Relaxed structures from a DFT study of N on O's site in amorphous In-Zn oxide (In:Zn = 1:2)

They can include metastable forms and reference structures, such as a clean host or a free molecule. Learned potentials proposed many of the starting structures, and made any amorphous part.

A periodic cell (In24NO83Zn48, charge +1), relaxed in r2SCAN:
156
Lattice="12.6061 0 0 0 12.6061 0 0 0 12.6061" pbc="T T T"
Zn 4.869 8.2 0.227
O 0.038 8.247 0.335
Zn 8.439 3.406 0.358
O 9.435 4.98 0.431
Zn 4.197 12.501 0.366
Zn 11.644 6.593 0.518
In 8.088 9.834 0.456
O 10.265 10.212 0.506
Zn 1.207 11.882 0.481
In 11.823 1.585 0.92
O 12.57 4.934 0.866
O 4.271 1.798 1.096
O 6.066 9.462 1.146
Zn 2.544 2.651 1.194
Zn 8.722 0.52 1.406
O 7.633 2.149 1.496
O 1.188 1.254 1.632
In 8.551 6.56 1.59
O 2.01 7.158 1.843
O 0.744 10.711 1.939
O 7.883 11.417 1.912
In 5.1 4.9 2.018
Zn 1.515 5.315 2.044
O 4.936 7.011 1.97
O 10.63 0.197 2.106
O 10.63 2.834 2.114
Zn 0.852 8.731 2.106
Zn 11.333 10.956 2.054
Zn 5.912 11.162 2.202
O 10.594 6.684 2.345
O 4.167 12.015 2.325
O 3.038 4.195 2.372
O 7.254 5.044 2.375
In 11.162 4.69 2.635
Zn 2.513 11.162 2.839
O 8.23 8.279 2.863
Zn 4.558 1.267 2.965
In 6.192 8.316 3.123
Zn 3.369 7.458 3.215
Zn 8.686 10.239 3.31
In 7.619 3.175 3.365
Zn 1.298 1.135 3.558
Zn 10.725 1.486 3.606
O 2.814 9.401 3.605
O 10.642 10.028 3.641
O 0.355 4.795 3.683
Zn 10.882 8.089 3.708
O 5.154 3.698 3.898
O 0.264 8.188 3.993
O 5.97 10.265 3.956
N 5.775 2.308 4.057
O 3.02 1.738 4.266
O 9.026 1.918 4.41
O 1.575 11.857 4.541
O 12.377 1.753 4.577
O 2.792 6.09 4.618
Zn 0.878 6.466 4.638
In 3.186 3.94 4.72
O 4.956 7.83 4.765
Zn 4.238 9.716 4.941
O 10.407 4.594 4.996
In 1.23 9.73 5.098
O 8.503 10.958 5.088
Zn 8.904 0.27 5.401
In 12.391 3.728 5.52
O 7.501 3.959 5.451
Zn 6.534 11.118 5.619
O 10.437 7.999 5.671
Zn 0.012 0.003 5.781
In 3.288 0.403 5.872
Zn 9.281 3.263 5.927
Zn 9.621 6.171 5.869
In 10.31 10.273 5.869
O 4.392 11.272 6.11
In 6.322 2.156 6.178
O 1.768 3.569 6.248
O 10.713 12.602 6.163
In 3.762 6.952 6.309
O 7.198 0.278 6.374
O 0.24 5.821 6.398
O 2.608 8.831 6.386
O 4.406 4.718 6.515
O 12.356 10.405 6.489
In 6.434 5.309 6.672
O 7.981 6.684 6.745
Zn 11.713 7.278 6.931
O 1.525 0.433 6.99
O 4.543 1.572 7.266
O 11.951 2.783 7.471
Zn 6.972 8.361 7.533
O 6.619 10.252 7.471
O 9.142 2.3 7.556
O 5.484 7.079 7.649
Zn 10.694 1.124 7.802
Zn 1.243 2.193 7.847
Zn 4.699 10.413 7.926
O 9.687 10.672 7.938
Zn 7.887 11.802 7.95
O 6.498 3.524 7.966
In 1.48 5.073 7.954
O 10.467 5.977 8.017
O 2.695 6.716 8.199
Zn 1.966 8.648 8.243
In 4.398 3.508 8.42
O 12.542 8.147 8.453
Zn 11.031 4.121 8.56
Zn 8.742 6.504 8.627
In 11.959 10.207 8.589
Zn 2.113 12.11 8.603
O 2.383 3.457 8.918
Zn 5.216 0.633 9.069
O 3.833 9.068 9.131
In 7.95 2.703 9.241
O 8.04 8.248 9.213
O 1.364 10.426 9.231
O 3.986 11.761 9.176
O 7.226 0.564 9.275
O 0.003 4.979 9.527
In 4.404 7.078 9.52
O 1.488 1.043 9.581
Zn 11.83 6.786 9.619
Zn 9.042 9.788 9.552
O 10.872 0.508 9.684
O 4.667 5.016 9.903
O 9.78 3.66 9.993
O 4.677 2.116 10.239
O 7.906 5.727 10.207
O 10.918 9.932 10.357
Zn 2.769 2.064 10.514
Zn 12.596 0.896 10.611
In 3.095 10.353 10.669
Zn 10.234 2.047 10.896
Zn 7.428 7.559 10.931
Zn 6.31 4.992 11.013
Zn 9.576 5.332 11.135
O 8.314 10.78 11.123
Zn 7.458 12.531 11.129
O 7.336 3.13 11.257
O 10.899 6.817 11.27
O 5.563 7.238 11.275
O 2.043 5.97 11.432
In 0.582 4.382 11.484
In 10.351 11.668 11.476
Zn 3.549 4.796 11.567
O 11.998 2.578 11.661
O 9.211 0.789 12.024
O 2.303 3.244 11.959
Zn 11.076 8.802 11.951
O 2.707 11.954 11.952
O 3.204 8.915 12.14
In 5.687 2.244 12.22
O 12.178 12.463 12.211
O 5.973 0.152 12.256
Zn 1.886 7.559 12.463
O 8.418 7.85 12.547
O 5.201 4.376 12.597

A periodic cell (In24NO83Zn48, charge +1), relaxed in HSE06:
156
Lattice="12.6061 0 0 0 12.6061 0 0 0 12.6061" pbc="T T T"
Zn 4.885 8.195 0.211
O 0.046 8.257 0.349
Zn 8.37 3.411 0.361
O 9.398 4.97 0.448
In 8.1 9.835 0.447
Zn 1.193 11.847 0.448
Zn 4.199 12.492 0.366
Zn 11.637 6.615 0.53
O 10.269 10.221 0.492
In 11.846 1.576 0.927
O 12.573 4.959 0.868
O 4.271 1.796 1.073
O 6.081 9.448 1.145
Zn 2.55 2.655 1.177
Zn 8.748 0.504 1.419
O 7.681 2.131 1.54
O 1.195 1.267 1.64
In 8.54 6.545 1.609
O 2.02 7.167 1.85
O 0.75 10.716 1.936
O 7.897 11.39 1.909
In 5.098 4.893 2.013
O 4.944 6.997 1.97
O 10.654 0.206 2.113
O 10.694 2.842 2.12
Zn 1.521 5.327 2.057
Zn 0.87 8.739 2.124
Zn 11.328 10.956 2.063
Zn 5.92 11.136 2.21
O 4.184 12.014 2.324
O 3.041 4.196 2.367
O 7.242 5.017 2.37
O 10.583 6.671 2.355
In 11.183 4.697 2.619
Zn 2.514 11.172 2.847
Zn 4.556 1.279 2.949
O 8.212 8.229 2.906
In 6.185 8.302 3.116
Zn 3.375 7.455 3.222
Zn 8.669 10.202 3.33
In 7.612 3.159 3.374
Zn 1.3 1.159 3.565
Zn 10.735 1.512 3.605
O 2.808 9.41 3.608
O 10.631 10.018 3.644
O 0.345 4.814 3.69
Zn 10.893 8.085 3.726
O 5.136 3.695 3.895
O 0.272 8.195 4.009
O 5.99 10.243 3.96
N 5.757 2.342 4.052
O 3.029 1.73 4.276
O 9.031 1.918 4.411
O 1.561 11.848 4.545
O 12.383 1.77 4.59
O 2.797 6.082 4.626
In 3.188 3.944 4.721
Zn 0.885 6.469 4.659
O 4.944 7.827 4.75
Zn 4.242 9.716 4.926
O 10.412 4.592 5.025
In 1.235 9.734 5.105
O 8.517 10.957 5.098
Zn 8.917 0.27 5.407
In 12.388 3.745 5.523
O 7.489 3.95 5.451
Zn 6.543 11.116 5.62
O 10.437 7.994 5.685
Zn 0.02 0.019 5.773
In 3.293 0.404 5.874
Zn 9.271 3.257 5.926
Zn 9.616 6.178 5.867
In 10.314 10.276 5.875
O 4.386 11.277 6.093
In 6.31 2.156 6.159
O 1.763 3.589 6.226
O 10.727 12.6 6.174
In 3.767 6.951 6.3
O 7.199 0.293 6.36
O 0.239 5.825 6.415
O 2.601 8.819 6.378
O 4.422 4.719 6.507
O 12.348 10.373 6.496
In 6.437 5.297 6.672
O 7.98 6.655 6.763
O 1.543 0.431 6.985
Zn 11.706 7.275 6.958
O 4.548 1.579 7.245
O 11.955 2.801 7.467
Zn 6.977 8.358 7.548
O 6.614 10.251 7.466
O 9.151 2.32 7.576
O 5.485 7.077 7.63
Zn 10.694 1.136 7.808
Zn 1.242 2.196 7.819
Zn 4.694 10.417 7.914
O 9.687 10.668 7.932
Zn 7.877 11.809 7.939
O 6.498 3.519 7.961
In 1.473 5.078 7.955
O 10.478 5.988 8.064
O 2.708 6.7 8.182
Zn 1.97 8.633 8.237
In 4.404 3.519 8.397
O 12.55 8.136 8.477
Zn 11.028 4.116 8.584
Zn 8.737 6.5 8.639
In 11.974 10.181 8.586
Zn 2.108 12.119 8.619
O 2.394 3.462 8.872
Zn 5.21 0.635 9.063
O 3.832 9.058 9.119
In 7.942 2.701 9.238
O 8.046 8.252 9.22
O 1.365 10.425 9.227
O 3.984 11.756 9.17
O 7.223 0.572 9.271
O 0.018 4.963 9.543
In 4.418 7.08 9.494
O 1.468 1.056 9.571
Zn 11.82 6.761 9.632
Zn 9.054 9.792 9.55
O 10.864 0.521 9.694
O 4.654 5.023 9.885
O 9.762 3.651 10.01
O 4.65 2.133 10.198
O 7.907 5.729 10.223
O 10.934 9.957 10.348
Zn 2.74 2.111 10.469
Zn 12.582 0.914 10.61
In 3.1 10.337 10.651
Zn 10.235 2.047 10.915
Zn 7.437 7.558 10.94
Zn 6.292 5.005 11.003
O 8.321 10.779 11.126
Zn 7.469 12.537 11.13
O 7.304 3.122 11.248
Zn 9.569 5.329 11.162
O 5.563 7.232 11.247
O 10.891 6.828 11.287
O 2.02 5.969 11.448
In 0.576 4.389 11.505
In 10.353 11.676 11.474
Zn 3.538 4.814 11.552
O 11.997 2.584 11.683
O 2.296 3.255 11.943
Zn 11.118 8.831 11.939
O 9.21 0.774 12.027
O 2.717 11.901 11.958
O 3.221 8.897 12.105
O 5.942 0.181 12.193
In 5.625 2.251 12.153
O 12.175 12.469 12.207
Zn 1.889 7.566 12.471
O 5.185 4.375 12.594
O 8.381 7.846 12.585

A periodic cell (In24O84Zn48), relaxed in r2SCAN:
156
Lattice="12.6061 0 0 0 12.6061 0 0 0 12.6061" pbc="T T T"
Zn 4.857 8.177 0.118
O 12.512 8.242 0.353
O 9.509 5.034 0.474
Zn 11.601 6.545 0.509
In 8 9.904 0.54
Zn 1.276 11.92 0.501
Zn 4.365 12.383 0.491
Zn 8.228 3.648 0.59
O 10.209 10.237 0.605
O 12.52 4.899 0.843
In 11.846 1.576 0.907
O 4.304 1.781 1.036
O 6.005 9.48 0.995
Zn 2.562 2.651 1.124
Zn 8.821 0.585 1.508
O 7.541 2.095 1.468
O 1.218 1.243 1.591
In 8.533 6.633 1.569
O 1.948 7.162 1.818
In 5.05 4.975 1.936
O 4.895 7.066 1.886
O 0.787 10.713 1.948
Zn 1.442 5.309 2.029
O 7.871 11.531 2.027
O 10.71 0.187 2.139
O 10.638 2.8 2.095
O 7.284 4.945 2.096
Zn 0.802 8.738 2.076
Zn 11.383 10.943 2.083
O 2.951 4.194 2.294
O 10.54 6.705 2.399
O 4.235 12.086 2.406
In 11.059 4.685 2.607
O 8.126 8.401 2.709
Zn 2.611 11.168 2.808
Zn 4.547 1.579 2.967
In 6.06 8.558 2.954
Zn 6.144 11.916 2.97
Zn 3.345 7.482 3.159
Zn 8.733 10.241 3.321
In 7.222 2.925 3.373
Zn 1.319 1.146 3.515
O 5.173 3.609 3.516
Zn 10.733 1.509 3.62
O 0.26 4.83 3.649
O 2.852 9.423 3.601
Zn 10.919 8.08 3.741
O 10.677 10.021 3.672
O 0.287 8.198 3.991
O 6.137 1.073 4.071
O 5.995 10.339 4.078
O 3.03 1.791 4.217
O 8.975 1.838 4.333
O 2.803 6.09 4.546
O 1.624 11.88 4.519
O 12.404 1.736 4.561
In 3.3 3.95 4.648
Zn 0.891 6.455 4.605
O 4.962 7.868 4.668
O 10.366 4.531 4.983
Zn 4.245 9.723 5
In 1.252 9.749 5.067
O 8.538 10.897 5.122
Zn 8.921 0.215 5.358
O 7.293 3.665 5.389
In 12.402 3.728 5.476
O 10.441 7.984 5.693
Zn 0.028 0.013 5.787
In 3.287 0.366 5.768
Zn 9.195 3.188 5.813
Zn 6.61 11.066 5.78
Zn 9.706 6.116 5.922
In 10.356 10.262 5.903
In 6.322 1.888 6.165
O 1.793 3.612 6.167
In 3.803 6.95 6.225
O 4.414 11.268 6.19
O 10.729 12.593 6.174
O 2.627 8.829 6.346
O 4.429 4.745 6.411
O 0.233 5.833 6.36
O 12.397 10.387 6.502
O 7.374 0.181 6.573
In 6.448 5.198 6.647
O 8.002 6.53 6.738
O 4.433 1.729 6.94
Zn 11.752 7.302 6.937
O 1.564 0.412 6.968
O 11.996 2.754 7.423
O 9.223 2.444 7.57
O 5.513 7.061 7.586
Zn 6.993 8.312 7.574
O 6.679 10.222 7.603
Zn 10.692 1.148 7.791
Zn 1.281 2.182 7.769
In 1.499 5.059 7.888
O 6.503 3.468 7.961
O 10.488 5.942 7.975
Zn 4.744 10.44 7.984
O 9.782 10.624 7.998
O 2.714 6.708 8.119
Zn 7.985 11.779 8.134
Zn 1.992 8.644 8.201
In 4.415 3.416 8.341
Zn 11.005 4.062 8.502
O 12.575 8.138 8.469
Zn 8.771 6.434 8.631
In 11.967 10.189 8.64
Zn 2.178 12.117 8.584
O 2.402 3.433 8.841
O 3.837 9.061 9.104
O 8.12 8.208 9.192
O 1.384 10.44 9.213
In 7.952 2.712 9.258
O 4.015 11.745 9.266
O 7.346 0.583 9.416
In 4.422 7.074 9.443
O 0.008 4.923 9.456
O 1.495 1.02 9.564
Zn 11.88 6.743 9.608
Zn 9.079 9.756 9.619
O 10.85 0.496 9.68
Zn 5.341 0.374 9.842
O 4.637 5.01 9.812
O 9.797 3.624 10.002
O 4.657 2.162 10.189
O 7.935 5.711 10.224
O 10.935 9.862 10.434
Zn 2.742 2.105 10.453
Zn 12.583 0.882 10.568
In 3.063 10.317 10.682
Zn 10.22 2.023 10.925
Zn 7.514 7.559 10.945
Zn 6.268 5.041 10.956
Zn 9.592 5.238 11.152
O 10.91 6.721 11.225
O 5.633 7.223 11.184
O 8.347 10.791 11.17
Zn 7.66 0.011 11.299
O 7.334 3.192 11.307
O 1.942 5.973 11.374
In 0.525 4.369 11.452
Zn 3.477 4.834 11.46
O 12 2.549 11.641
In 10.424 11.601 11.551
O 5.838 0.197 11.852
O 2.277 3.259 11.903
Zn 10.788 8.676 12.043
O 3.157 8.776 12.026
O 9.322 0.757 12.127
O 2.831 11.863 12.054
In 5.642 2.333 12.177
O 12.243 12.447 12.198
Zn 1.76 7.54 12.444
O 5.109 4.443 12.515
O 8.607 7.958 12.485

A periodic cell (In24NO83Zn48, net moment 1 μB), relaxed in r2SCAN:
156
Lattice="12.6061 0 0 0 12.6061 0 0 0 12.6061" pbc="T T T"
O 4.798 4.533 0.051
Zn 4.892 8.243 0.229
Zn 4.216 12.491 0.226
O 12.546 8.366 0.308
In 8.066 9.986 0.41
O 9.579 5.063 0.544
O 10.211 10.282 0.51
Zn 1.243 11.86 0.454
Zn 11.721 6.638 0.571
Zn 8.126 3.828 0.896
O 12.526 4.917 0.871
In 11.863 1.525 0.965
O 4.229 1.755 1.092
O 6.109 9.505 1.076
Zn 2.526 2.699 1.183
Zn 8.737 0.651 1.512
In 8.642 6.781 1.486
O 1.243 1.224 1.636
O 7.557 2.211 1.762
O 7.176 5.357 1.847
O 1.87 7.134 1.759
O 0.762 10.684 1.893
In 5.073 5.05 2.046
O 4.814 7.179 2.037
Zn 11.349 10.951 2.017
O 7.862 11.5 1.953
O 10.643 0.168 2.138
O 10.689 2.773 2.133
Zn 1.431 5.269 2.095
Zn 0.706 8.729 2.088
O 4.091 11.838 2.066
Zn 5.898 11.169 2.246
O 2.957 4.178 2.429
O 10.64 6.759 2.359
In 11.025 4.691 2.556
O 8.21 8.394 2.787
Zn 2.507 11.079 2.807
Zn 4.468 1.068 2.892
Zn 3.19 7.528 3.115
In 6.189 8.331 3.155
Zn 8.69 10.276 3.347
Zn 1.365 1.076 3.58
Zn 10.723 1.482 3.634
O 10.692 9.969 3.583
O 0.22 4.894 3.661
Zn 10.995 8.037 3.747
O 3.018 9.401 3.676
In 7.004 2.518 3.767
O 5.344 3.933 3.765
O 0.382 8.239 4.008
O 6.031 10.278 3.974
N 5.901 0.722 4.135
O 3.126 1.74 4.237
O 1.509 11.808 4.449
O 9.015 1.701 4.47
O 12.414 1.711 4.564
In 3.332 3.942 4.626
O 2.824 6.184 4.554
Zn 0.867 6.468 4.683
O 10.338 4.466 4.887
O 5.36 7.838 5.062
In 1.403 9.746 5.119
Zn 4.403 9.685 5.098
O 8.695 10.794 5.214
Zn 6.26 11.748 5.301
In 12.377 3.71 5.437
Zn 9.071 0.117 5.51
O 7.285 3.341 5.688
O 10.566 7.883 5.681
Zn 0.115 0.006 5.803
Zn 9.671 6.077 5.79
In 10.6 10.114 5.766
Zn 9.258 3.16 5.851
In 3.577 0.652 5.979
O 1.773 3.58 6.111
O 4.405 11.374 6.144
In 3.807 6.881 6.288
O 10.854 12.548 6.347
O 0.184 5.8 6.391
O 7.879 6.489 6.423
O 2.809 8.848 6.386
O 4.321 4.662 6.465
In 6.377 5.048 6.482
O 12.546 10.322 6.53
Zn 6.7 8.073 6.692
O 7.468 12.544 6.687
O 1.711 0.471 6.926
Zn 11.623 7.131 7.198
O 6.458 9.861 7.188
Zn 8.111 10.743 7.217
In 6.954 1.812 7.335
O 4.793 1.684 7.356
O 11.915 2.787 7.422
O 5.507 6.828 7.632
O 9.066 2.458 7.67
Zn 1.193 2.186 7.755
O 10.224 5.808 7.769
O 9.914 10.215 7.834
Zn 10.599 1.193 7.869
In 1.489 5.043 7.851
Zn 4.805 10.459 7.931
O 6.502 3.814 8.234
O 2.701 6.697 8.163
Zn 2.054 8.636 8.198
In 4.412 3.548 8.469
Zn 10.986 4.162 8.512
Zn 8.604 6.566 8.45
O 0.06 8.05 8.562
In 12.008 10.082 8.618
Zn 2.193 12.141 8.575
O 2.366 3.434 8.815
O 8.039 8.245 9.144
O 3.9 9.067 9.116
O 1.431 10.429 9.173
O 4.07 11.77 9.215
O 12.594 4.919 9.44
In 4.53 7.122 9.447
O 1.418 1.041 9.522
O 7.121 1.309 9.498
Zn 9.076 9.73 9.583
O 10.788 0.516 9.738
In 7.913 3.399 9.68
Zn 5.206 0.616 9.753
O 4.524 5.119 9.993
O 9.92 3.727 10.148
Zn 0.012 6.821 10.057
O 7.961 5.651 10.176
O 4.471 2.316 10.345
O 10.921 9.935 10.389
Zn 2.559 2.209 10.476
Zn 12.554 0.84 10.589
In 3.103 10.329 10.627
Zn 7.552 7.586 10.857
Zn 7.596 0.155 11.034
Zn 10.168 2.038 10.978
O 8.294 10.91 11.036
Zn 9.664 5.424 11.216
Zn 6.119 5.263 11.294
O 1.628 6.14 11.257
O 11.085 6.759 11.266
O 5.694 7.261 11.301
In 0.325 4.332 11.482
Zn 3.246 4.952 11.472
In 10.35 11.685 11.48
O 11.967 2.482 11.69
O 7.195 3.532 11.688
O 5.806 0.324 11.801
O 2.68 11.941 11.856
O 2.14 3.367 11.966
Zn 10.827 8.721 11.963
O 9.184 0.804 12.12
O 3.228 8.845 12.063
In 5.517 2.451 12.232
O 12.193 12.429 12.218
O 8.68 8.042 12.376
Zn 1.792 7.657 12.451

A periodic cell (In24NO83Zn48, net moment 1 μB), relaxed in HSE06:
156
Lattice="12.6061 0 0 0 12.6061 0 0 0 12.6061" pbc="T T T"
O 4.788 4.537 0.048
Zn 4.897 8.249 0.216
Zn 4.198 12.496 0.223
O 12.546 8.355 0.319
In 8.077 9.995 0.398
Zn 1.218 11.801 0.404
O 10.216 10.296 0.497
O 9.567 5.069 0.554
Zn 11.697 6.636 0.567
Zn 8.1 3.836 0.896
O 12.533 4.932 0.873
In 11.891 1.523 0.977
O 4.234 1.761 1.074
O 6.129 9.495 1.065
Zn 2.534 2.708 1.178
Zn 8.748 0.643 1.524
In 8.637 6.781 1.494
O 1.25 1.25 1.656
O 7.607 2.221 1.804
O 7.16 5.376 1.824
O 1.88 7.144 1.766
O 0.763 10.679 1.882
O 7.872 11.48 1.946
In 5.073 5.05 2.037
O 4.819 7.176 2.043
Zn 11.34 10.959 2.028
O 10.663 0.185 2.139
O 10.742 2.788 2.135
Zn 1.432 5.285 2.11
Zn 0.713 8.727 2.097
O 4.096 11.84 2.063
Zn 5.897 11.142 2.238
O 2.956 4.184 2.433
O 10.628 6.746 2.366
In 11.042 4.698 2.554
O 8.197 8.355 2.827
Zn 2.501 11.084 2.808
Zn 4.461 1.069 2.884
Zn 3.197 7.531 3.123
In 6.186 8.32 3.152
Zn 8.677 10.248 3.357
Zn 1.37 1.094 3.596
Zn 10.729 1.508 3.631
O 10.687 9.959 3.585
O 5.341 3.914 3.733
O 0.214 4.908 3.669
O 3.006 9.408 3.678
In 7.01 2.514 3.776
Zn 10.996 8.03 3.752
O 0.383 8.238 4.017
O 6.039 10.261 3.968
N 5.921 0.722 4.11
O 3.143 1.73 4.26
O 1.478 11.795 4.445
O 9.026 1.692 4.481
O 12.418 1.729 4.576
In 3.346 3.942 4.619
O 2.831 6.183 4.56
Zn 0.877 6.467 4.7
O 10.347 4.464 4.904
O 5.348 7.836 5.052
In 1.395 9.746 5.117
Zn 4.398 9.689 5.086
O 8.714 10.794 5.219
Zn 6.261 11.749 5.292
In 12.381 3.722 5.439
Zn 9.093 0.116 5.534
O 7.279 3.337 5.688
O 10.565 7.873 5.684
Zn 0.118 0.017 5.797
Zn 9.255 3.151 5.846
Zn 9.668 6.072 5.809
In 10.598 10.091 5.768
In 3.59 0.658 5.998
O 1.777 3.604 6.09
O 4.41 11.384 6.131
In 3.808 6.877 6.282
O 4.342 4.657 6.447
O 0.186 5.799 6.405
O 7.869 6.473 6.435
O 2.797 8.839 6.371
O 10.871 12.55 6.371
In 6.385 5.036 6.495
O 12.533 10.283 6.528
Zn 6.679 8.063 6.667
O 7.468 12.547 6.681
O 1.729 0.472 6.924
Zn 11.621 7.125 7.206
O 6.462 9.845 7.197
Zn 8.109 10.738 7.198
O 4.813 1.691 7.347
In 6.969 1.808 7.341
O 11.921 2.807 7.422
O 5.496 6.82 7.621
Zn 1.194 2.188 7.737
O 9.06 2.454 7.666
O 10.22 5.815 7.787
O 9.919 10.207 7.831
Zn 10.6 1.205 7.878
In 1.485 5.043 7.851
Zn 4.809 10.455 7.923
O 2.704 6.681 8.142
O 6.507 3.81 8.238
Zn 2.052 8.623 8.184
In 4.42 3.55 8.452
Zn 10.987 4.17 8.529
Zn 8.593 6.568 8.464
O 0.059 8.041 8.574
In 12.011 10.062 8.61
Zn 2.181 12.145 8.589
O 2.38 3.436 8.775
O 3.891 9.051 9.107
O 8.063 8.246 9.175
O 1.423 10.426 9.168
O 4.067 11.759 9.208
In 4.533 7.117 9.429
O 1.405 1.052 9.519
O 7.121 1.314 9.496
O 0.002 4.906 9.46
Zn 9.092 9.739 9.587
Zn 5.201 0.611 9.749
In 7.898 3.396 9.691
O 10.779 0.537 9.754
O 4.513 5.121 9.977
Zn 0.002 6.807 10.069
O 9.894 3.722 10.152
O 7.945 5.645 10.19
O 4.46 2.318 10.317
Zn 2.549 2.237 10.443
O 10.938 9.967 10.384
Zn 12.54 0.867 10.588
In 3.101 10.309 10.604
Zn 7.548 7.587 10.873
Zn 7.589 0.166 11.047
Zn 10.171 2.048 11.003
O 8.3 10.919 11.041
Zn 9.651 5.422 11.228
Zn 6.105 5.267 11.285
O 1.621 6.142 11.268
O 11.068 6.772 11.268
O 5.681 7.264 11.278
In 0.334 4.335 11.501
Zn 3.242 4.961 11.461
In 10.348 11.702 11.48
O 11.967 2.496 11.712
O 7.169 3.517 11.687
O 5.787 0.338 11.785
O 2.684 11.896 11.849
O 2.141 3.37 11.953
O 3.23 8.842 12.044
Zn 10.858 8.75 11.956
O 9.178 0.802 12.126
In 5.478 2.459 12.194
O 12.188 12.444 12.214
O 8.661 8.046 12.404
Zn 1.794 7.66 12.461

A periodic cell (In24NO83Zn48, charge -1), relaxed in r2SCAN:
156
Lattice="12.6061 0 0 0 12.6061 0 0 0 12.6061" pbc="T T T"
O 4.78 4.522 0.083
Zn 4.887 8.271 0.238
Zn 4.24 12.473 0.235
O 12.553 8.348 0.29
In 8.073 10 0.419
O 10.22 10.281 0.518
Zn 1.252 11.902 0.459
O 9.567 5.037 0.588
Zn 11.739 6.624 0.575
In 11.835 1.522 0.934
O 12.525 4.894 0.869
Zn 8.096 3.819 0.987
O 4.227 1.73 1.134
O 6.123 9.508 1.087
Zn 2.53 2.683 1.198
Zn 8.717 0.662 1.536
In 8.658 6.788 1.496
O 1.212 1.217 1.612
O 7.506 2.196 1.836
O 7.148 5.408 1.817
O 1.874 7.138 1.752
O 0.761 10.666 1.846
O 4.799 7.197 2.042
Zn 11.361 10.95 2.027
O 7.869 11.498 1.97
O 10.643 0.162 2.123
O 10.672 2.764 2.124
In 5.058 5.065 2.069
Zn 1.427 5.274 2.089
Zn 0.701 8.723 2.074
O 4.087 11.803 2.068
Zn 5.904 11.173 2.285
O 2.96 4.197 2.402
O 10.659 6.759 2.36
In 11.023 4.681 2.559
O 8.221 8.377 2.818
Zn 2.484 11.068 2.799
Zn 4.434 1.019 2.94
Zn 3.179 7.535 3.128
In 6.195 8.312 3.162
Zn 8.685 10.267 3.372
Zn 1.325 1.084 3.57
Zn 10.699 1.467 3.624
O 10.697 9.967 3.588
O 0.224 4.895 3.661
O 3.035 9.406 3.687
O 5.346 4.007 3.819
Zn 10.998 8.036 3.758
In 6.853 2.384 3.853
O 0.389 8.233 3.996
O 6.075 10.248 3.989
O 3.01 1.812 4.186
N 5.632 0.766 4.437
O 1.391 11.762 4.375
O 8.977 1.64 4.453
O 12.378 1.73 4.561
In 3.309 3.939 4.61
O 2.822 6.175 4.557
Zn 0.865 6.468 4.695
O 10.339 4.471 4.865
O 5.361 7.82 5.074
In 1.413 9.739 5.12
Zn 4.421 9.685 5.117
O 8.72 10.786 5.238
Zn 6.308 11.74 5.297
In 12.375 3.712 5.443
Zn 9.111 0.107 5.561
O 7.296 3.324 5.698
O 10.572 7.879 5.69
Zn 0.204 0.033 5.799
Zn 9.259 3.137 5.783
Zn 9.678 6.072 5.801
In 10.639 10.13 5.774
In 3.887 0.737 5.872
O 1.765 3.622 6.128
O 4.403 11.31 6.201
In 3.803 6.856 6.302
O 10.93 12.515 6.337
In 6.373 5.03 6.45
O 0.177 5.811 6.402
O 7.881 6.468 6.43
O 2.78 8.788 6.381
O 4.32 4.627 6.485
O 12.576 10.272 6.555
Zn 6.703 8.049 6.694
O 7.511 12.524 6.737
O 1.903 0.503 6.808
Zn 11.622 7.14 7.218
Zn 8.136 10.719 7.236
O 6.504 9.814 7.257
In 7.024 1.819 7.356
O 11.973 2.773 7.43
O 4.868 1.632 7.571
O 9.14 2.432 7.603
O 5.506 6.807 7.639
Zn 1.303 2.17 7.675
Zn 10.662 1.185 7.845
O 10.228 5.791 7.775
O 9.949 10.209 7.848
In 1.478 5.033 7.87
Zn 4.835 10.445 7.946
O 6.545 3.843 8.241
O 2.706 6.676 8.188
Zn 2.062 8.625 8.203
Zn 2.293 12.138 8.446
In 4.447 3.573 8.511
Zn 10.976 4.125 8.5
Zn 8.605 6.532 8.469
O 0.065 8.042 8.594
In 12.037 10.088 8.636
O 2.394 3.434 8.825
O 3.902 9.058 9.124
O 1.466 10.457 9.135
O 8.087 8.217 9.176
O 4.112 11.759 9.243
O 12.58 4.907 9.447
O 1.448 1 9.452
O 7.173 1.348 9.535
In 4.541 7.121 9.461
Zn 5.208 0.689 9.639
Zn 9.102 9.722 9.588
O 10.809 0.493 9.718
In 7.871 3.43 9.758
O 4.547 5.128 10.032
O 9.899 3.711 10.142
Zn 0.002 6.804 10.074
O 7.967 5.65 10.226
O 4.48 2.331 10.397
O 10.942 9.929 10.404
Zn 12.591 0.818 10.543
Zn 2.564 2.164 10.456
In 3.104 10.359 10.616
Zn 10.171 2.006 10.933
Zn 7.565 7.582 10.882
O 8.307 10.909 11.038
Zn 7.589 0.151 11.05
Zn 9.672 5.386 11.256
O 1.632 6.119 11.269
O 11.077 6.734 11.283
O 5.704 7.276 11.324
Zn 6.111 5.283 11.38
In 0.337 4.306 11.477
Zn 3.245 4.915 11.482
In 10.36 11.681 11.486
O 11.968 2.463 11.652
O 5.828 0.325 11.833
O 7.183 3.546 11.763
O 2.691 11.964 11.861
O 2.141 3.324 11.959
Zn 10.824 8.712 11.974
O 9.197 0.805 12.131
O 3.227 8.863 12.053
O 12.205 12.432 12.186
In 5.516 2.429 12.278
Zn 1.808 7.656 12.44
O 8.699 8.053 12.394
